Relaxed surfaces of PmBCu2S4 (Ama2)

Miller indices refer to the conventional cell with roughly a = 9.7 Å, b = 9.7 Å, c = 5.9 Å. A slab's termination, or an adsorbate's site, needn't be the most stable one. Unless it was free, the lattice is the bulk crystal's, which may come from another functional.

A (011) slab (6 B, 12 Cu, 6 Pm and 24 S atoms), relaxed in r2SCAN with the first 20 atoms held:
48
Lattice="5.5859 0 0 0 9.5074 0 0 0 30.459" pbc="T T F"
B 1.072 7.131 12.493
S 3.003 7.131 12.526
Cu 0.686 1.103 12.837
Cu 0.686 3.651 12.837
S 2.845 0.804 13.645
S 2.845 3.95 13.645
Cu 3.951 5.856 14.339
S 0.412 7.131 14.283
Cu 3.951 8.405 14.339
B 3.479 2.377 14.55
S 5.383 2.377 14.681
Pm 1.081 0 15.99
Pm 1.081 4.754 15.99
S 2.719 2.377 16.326
S 3.804 5.557 16.64
S 3.804 8.704 16.64
S 0.717 7.131 17.622
B 4.371 7.131 17.589
Cu 3.985 1.103 17.933
Cu 3.985 3.651 17.933
Cu 2.806 0.73 8.265
Cu 2.806 4.024 8.265
S 5.015 0.706 8.427
S 5.015 4.047 8.427
S 2.564 7.131 8.863
Cu 0.935 5.641 9.076
Cu 0.935 8.62 9.076
B 5.534 2.377 9.335
S 1.867 2.377 9.377
Pm 3.42 4.832 10.942
Pm 3.42 9.429 10.942
S 4.915 2.377 11.178
S 0.529 5.546 11.543
S 0.529 8.715 11.543
S 0.537 0.811 18.758
S 0.537 3.942 18.758
S 3.73 7.131 19.353
Cu 1.655 5.847 19.453
Cu 1.655 8.414 19.453
B 1.119 2.377 19.749
S 3.043 2.377 19.832
Pm 4.47 4.774 21.02
Pm 4.47 9.487 21.02
S 0.339 2.377 21.518
S 1.714 5.498 21.77
S 1.714 8.763 21.77
B 2.45 7.131 22.164
S 4.163 7.131 22.74
